Relaxed structures: P42/mnm TiO2(100) on R-3m SrNiF6(11-20)

4 cells of TiO2(100) on 2 of SrNiF6(11-20), with [001] along [1-102]; the film is strained by +3.8% and −4.7% in the plane and +1.0% along its normal. The learned potential PET-MAD placed the film on the substrate, for up to three pairs of terminations. DFT then relaxed up to 6 Å on each side of the interface, with the rest of the substrate held and the rest of the film rigid, and the same atoms of each slab alone.

The interface (72 F, 12 Ni, 64 O, 12 Sr and 32 Ti atoms), relaxed in r2SCAN+rVV10:
192
Lattice="-1.4806 5.8058 0 -9.246 0 0 0 0 53.76" pbc="T T F"
F -5.859 0.705 6.962
F -1.236 0.705 6.962
F -9.523 5.128 6.979
F -4.9 5.128 6.979
F -7.602 4.227 8.136
F -2.979 4.227 8.136
Ni -6.937 0.008 8.166
Ni -2.314 0.008 8.166
F -7.752 1.595 8.162
F -3.129 1.595 8.162
Sr -5.367 2.912 8.37
Sr -0.744 2.912 8.37
F -5.825 0.639 9.431
F -1.202 0.639 9.431
F -9.503 5.171 9.447
F -4.88 5.171 9.447
F -8.801 2.3 10.585
F -4.178 2.3 10.585
F -6.566 3.526 10.577
F -1.943 3.526 10.577
Sr -4.629 0.003 11.774
Sr -0.006 0.003 11.774
F -6.929 1.299 11.8
F -2.306 1.299 11.8
Ni -7.677 2.907 11.816
Ni -3.054 2.907 11.816
F -8.422 4.515 11.813
F -3.8 4.515 11.813
F -8.809 2.296 13.037
F -4.186 2.296 13.037
F -6.541 3.51 13.037
F -1.918 3.51 13.037
F -5.8 0.607 14.103
F -1.177 0.607 14.103
F -9.549 5.199 14.103
F -4.926 5.199 14.103
Ni -6.934 0 15.33
Ni -2.311 0 15.33
F -7.67 1.619 15.33
F -3.047 1.619 15.33
Sr -5.363 2.903 15.33
Sr -0.74 2.903 15.33
F -7.68 4.187 15.33
F -3.057 4.187 15.33
F -5.8 0.607 16.558
F -1.177 0.607 16.558
F -9.549 5.199 16.558
F -4.926 5.199 16.558
F -8.809 2.296 17.624
F -4.186 2.296 17.624
F -6.541 3.51 17.624
F -1.918 3.51 17.624
Sr -4.623 0 18.851
Sr 0 0 18.851
F -6.939 1.284 18.851
F -2.316 1.284 18.851
Ni -7.675 2.903 18.851
Ni -3.052 2.903 18.851
F -8.41 4.521 18.851
F -3.787 4.521 18.851
F -8.809 2.296 20.078
F -4.186 2.296 20.078
F -6.541 3.51 20.078
F -1.918 3.51 20.078
F -5.8 0.607 21.145
F -1.177 0.607 21.145
F -9.549 5.199 21.145
F -4.926 5.199 21.145
Sr -9.975 2.871 22.341
F -7.651 4.177 22.294
F -3.046 4.152 22.273
F -7.695 1.563 22.434
Sr -5.339 2.866 22.392
Ni -8.399 5.774 22.367
Ni -3.761 5.763 22.367
F -3.019 1.567 22.454
F -1.072 0.517 23.544
F -5.782 0.548 23.598
F -9.473 5.114 23.615
F -4.847 5.113 23.625
F -6.923 3.125 24.451
F -1.99 3.51 24.491
F -4.297 2.36 24.741
F -8.998 2.243 25.432
F -2.253 1.193 25.641
Sr -4.558 0.117 25.841
Ni -2.932 2.821 25.833
Sr -10.649 5.654 25.887
F -8.205 4.605 25.971
Ni -7.512 2.963 26.09
F -3.607 4.463 26.119
F -6.894 1.299 26.261
F -5.993 3.648 26.605
F -1.636 3.285 26.877
F -3.802 2.122 27.219
F -8.022 2.986 27.822
O -5.907 5.636 28.595
O -0.312 1.116 28.662
O -10.194 4.246 28.753
O -5.504 2.647 28.913
Ti -9.274 2.738 29.436
Ti -4.335 1.381 29.598
Ti -5.108 4.236 29.652
Ti -10.025 5.73 29.756
O -3.563 3.252 30.294
O -2.865 0.328 30.434
O -7.86 1.789 30.391
O -8.51 4.728 30.415
O -1.148 2.445 30.974
O -5.397 0.989 31.056
O -6.123 3.919 31.13
O -1.898 5.333 31.115
Ti -2.443 3.516 31.824
Ti -1.829 0.607 31.925
Ti -6.756 2.111 31.901
Ti -7.516 5.008 31.917
O -2.977 1.918 32.74
O -3.729 4.763 32.749
O -7.231 0.47 32.763
O -7.969 3.338 32.761
O -1.216 4.081 33.334
O -0.487 1.184 33.353
O -5.484 2.622 33.356
O -6.212 5.552 33.363
Ti -4.259 1.424 34.218
Ti -9.252 2.876 34.218
Ti -5 4.327 34.218
Ti -9.993 5.779 34.218
O -3.032 0.237 35.107
O -8.026 1.688 35.107
O -3.773 3.14 35.107
O -8.766 4.591 35.107
O -5.53 0.964 35.645
O -1.278 2.415 35.645
O -6.271 3.867 35.645
O -2.018 5.318 35.645
Ti -1.763 0.699 36.534
Ti -6.756 2.151 36.534
Ti -2.503 3.602 36.534
Ti -7.497 5.054 36.534
O -7.244 0.438 37.423
O -2.991 1.889 37.423
O -7.985 3.341 37.423
O -3.732 4.792 37.423
O -0.492 1.162 37.96
O -5.486 2.613 37.96
O -1.233 4.065 37.96
O -6.226 5.516 37.96
Ti -4.259 1.424 38.85
Ti -9.252 2.876 38.85
Ti -5 4.327 38.85
Ti -9.993 5.779 38.85
O -3.032 0.237 39.739
O -8.026 1.688 39.739
O -3.773 3.14 39.739
O -8.766 4.591 39.739
O -5.53 0.964 40.277
O -1.278 2.415 40.277
O -6.271 3.867 40.277
O -2.018 5.318 40.277
Ti -1.763 0.699 41.166
Ti -6.756 2.151 41.166
Ti -2.503 3.602 41.166
Ti -7.497 5.054 41.166
O -7.211 0.471 42.049
O -2.958 1.922 42.049
O -7.951 3.374 42.049
O -3.698 4.825 42.049
O -0.465 1.181 42.628
O -5.458 2.633 42.628
O -1.206 4.084 42.628
O -6.199 5.535 42.628
Ti -4.28 1.375 43.492
Ti -9.273 2.827 43.492
Ti -5.02 4.278 43.492
Ti -10.013 5.73 43.492
O -2.911 0.263 44.343
O -7.904 1.715 44.343
O -3.651 3.166 44.343
O -8.645 4.618 44.343
O -5.313 1.085 44.997
O -1.06 2.536 44.997
O -6.053 3.987 44.997
O -1.8 5.439 44.997
Ti -1.832 0.612 45.767
Ti -6.826 2.064 45.767
Ti -2.573 3.515 45.767
Ti -7.566 4.966 45.767
O -6.973 0.531 46.712
O -2.72 1.983 46.712
O -7.713 3.434 46.712
O -3.461 4.886 46.712

The strained slab of P42/mnm TiO2(100) alone (64 O and 32 Ti atoms), relaxed in r2SCAN+rVV10:
96
Lattice="-1.4806 5.8058 0 -9.246 0 0 0 0 32" pbc="T T F"
O -9.494 1.229 6.983
O -5.241 2.68 6.983
O -10.235 4.132 6.984
O -5.981 5.583 6.983
Ti -4.354 1.319 7.925
Ti -9.347 2.77 7.925
Ti -5.094 4.222 7.925
Ti -10.087 5.673 7.925
O -2.846 0.316 8.701
O -7.839 1.767 8.701
O -3.586 3.219 8.701
O -8.579 4.67 8.701
O -5.427 0.959 9.357
O -1.173 2.41 9.358
O -6.167 3.861 9.357
O -1.914 5.313 9.358
Ti -1.803 0.623 10.199
Ti -6.796 2.075 10.199
Ti -2.543 3.526 10.199
Ti -7.536 4.978 10.198
O -7.244 0.421 11.065
O -2.991 1.872 11.065
O -7.985 3.324 11.065
O -3.732 4.775 11.065
O -0.494 1.159 11.649
O -5.487 2.611 11.649
O -1.234 4.062 11.649
O -6.227 5.514 11.649
Ti -4.282 1.398 12.526
Ti -9.275 2.85 12.526
Ti -5.022 4.301 12.526
Ti -10.015 5.753 12.526
O -3.055 0.211 13.415
O -8.048 1.662 13.415
O -3.795 3.114 13.415
O -8.789 4.565 13.415
O -5.553 0.938 13.953
O -1.3 2.389 13.953
O -6.293 3.84 13.953
O -2.041 5.292 13.953
Ti -1.786 0.673 14.842
Ti -6.779 2.124 14.842
Ti -2.526 3.576 14.842
Ti -7.519 5.027 14.842
O -7.267 0.412 15.731
O -3.014 1.863 15.731
O -8.007 3.314 15.731
O -3.754 4.766 15.731
O -0.515 1.136 16.268
O -5.508 2.587 16.268
O -1.255 4.038 16.268
O -6.249 5.49 16.268
Ti -4.282 1.398 17.158
Ti -9.275 2.85 17.158
Ti -5.022 4.301 17.158
Ti -10.015 5.753 17.158
O -3.055 0.211 18.047
O -8.048 1.662 18.047
O -3.795 3.114 18.047
O -8.789 4.565 18.047
O -5.553 0.938 18.585
O -1.3 2.389 18.585
O -6.293 3.84 18.585
O -2.041 5.292 18.585
Ti -1.786 0.673 19.474
Ti -6.779 2.124 19.474
Ti -2.526 3.576 19.474
Ti -7.519 5.027 19.474
O -7.233 0.445 20.357
O -2.98 1.896 20.357
O -7.973 3.348 20.357
O -3.721 4.799 20.357
O -0.488 1.155 20.936
O -5.481 2.607 20.936
O -1.228 4.058 20.936
O -6.221 5.509 20.936
Ti -4.303 1.349 21.8
Ti -9.296 2.801 21.8
Ti -5.043 4.252 21.8
Ti -10.036 5.703 21.8
O -2.934 0.237 22.652
O -7.927 1.689 22.652
O -3.674 3.14 22.652
O -8.667 4.592 22.652
O -5.335 1.058 23.305
O -1.083 2.51 23.305
O -6.076 3.961 23.305
O -1.823 5.413 23.305
Ti -1.855 0.586 24.075
Ti -6.848 2.037 24.075
Ti -2.595 3.489 24.075
Ti -7.588 4.94 24.075
O -6.996 0.505 25.02
O -2.743 1.957 25.02
O -7.736 3.408 25.02
O -3.483 4.859 25.02
